Relaxed structures from a DFT study of the etch step (*O)SiF3 + HF(g) + H2O(g) → *OH + H2O(g) + SiF4(g) (HF breaking the last Si-O back bond, with H2O as the proton's relay; once the site has reacted with 2 HF) on amorphous SiO2 with 4.1 OH per nm²

They can include metastable forms and reference structures, such as a clean host or a free molecule. Learned potentials proposed many of the starting structures, and made any amorphous part.

A slab (H14O59Si28), relaxed in r2SCAN+rVV10 with the first 34 atoms held:
101
Lattice="12.0481 0 0 -0.1842 12.0409 0 0 0 27.5" pbc="T T F"
H 6.495 8.504 6
H 1.397 2.37 6.221
H 5.891 4.253 6.189
H 11.44 11.547 6.235
O 0.269 11.591 6.618
O 0.771 2.226 6.933
O 8.161 3.645 7.092
H 10.633 4.226 7.212
Si 6.606 3.958 7.436
Si 6.571 8.685 7.449
Si 0.771 0.764 7.654
O 7.192 10.182 7.743
H 2.94 4.14 7.884
Si 9.444 3.98 8.027
O 5.941 2.668 8.148
O 7.549 7.546 8.092
O 5.076 8.57 8.086
O 2.237 0.405 8.21
O 6.488 5.182 8.481
O 9.145 0.083 8.704
O 11.695 0.874 8.784
O 9.067 5.368 8.81
O 3.884 10.753 8.875
O 9.703 2.679 8.951
Si 7.654 6.183 8.968
Si 7.948 10.878 9
Si 3.326 0.06 9.347
Si 10.2 1.178 9.301
Si 4.285 9.267 9.312
O 8.806 9.659 9.647
O 2.968 8.441 9.835
O 6.863 11.426 10.101
O 5.329 9.28 10.562
O 2.308 11.819 10.685
Si 2.983 4.284 9.341
O 2.891 5.873 9.523
O 4.456 1.175 9.652
Si 5.347 2.524 9.66
O 4.379 3.77 9.971
O 1.81 3.532 10.169
O 7.324 6.443 10.527
Si 2.892 7.036 10.612
O 6.498 2.61 10.803
O 10.299 1.054 10.904
Si 9.192 9.48 11.215
O 11.673 3.207 11.449
O 1.526 6.969 11.452
O 4.243 6.987 11.518
O 10.665 10.016 11.528
O 8.992 3.169 11.741
Si 1.224 3.276 11.661
O 9.06 7.939 11.695
Si 7.081 11.473 11.714
Si 10.394 2.345 11.89
Si 5.02 8.374 11.896
Si 7.566 2.426 12.005
Si 7.698 7.069 11.958
O 7.917 0.851 12.076
O 8.141 10.325 12.094
Si 1.993 0.244 12.154
O 1.865 1.881 12.242
H 10.822 6.745 12.186
O 11.325 5.982 12.502
O 6.461 7.982 12.512
O 0.36 11.667 12.464
O 1.49 4.582 12.629
Si 0.895 6.112 12.672
O 5.833 11.296 12.728
O 3.991 9.175 12.829
Si 11.329 10.564 12.902
O 8.017 5.981 13.092
O 2.807 11.59 13.228
O 10.661 1.88 13.403
O 7.077 2.798 13.501
O -0.114 9.238 13.595
Si 3.346 10.206 13.899
O 10.251 11.306 13.873
O 1.224 6.962 14.014
H 10.449 5.529 14.106
Si 5.898 11.293 14.385
Si 10.239 0.763 14.493
Si 8.46 6.261 14.647
Si 0.9 8.461 14.601
O 2.22 9.389 14.701
H 7.849 8.491 14.848
H 8.009 10.712 14.818
O 6.16 0.765 14.923
O 8.69 1.029 14.86
Si 7.307 1.909 14.867
O 9.889 5.557 14.901
O 8.57 7.85 14.943
O 7.12 10.347 14.908
O 4.533 10.62 14.91
O 7.383 5.54 15.651
O 11.198 0.82 15.788
H 7.276 3.825 16.008
O 7.245 2.86 16.146
O 0.299 8.336 16.088
H 6.826 6.109 16.186
H 11.581 7.771 16.216
H 11.131 1.567 16.385
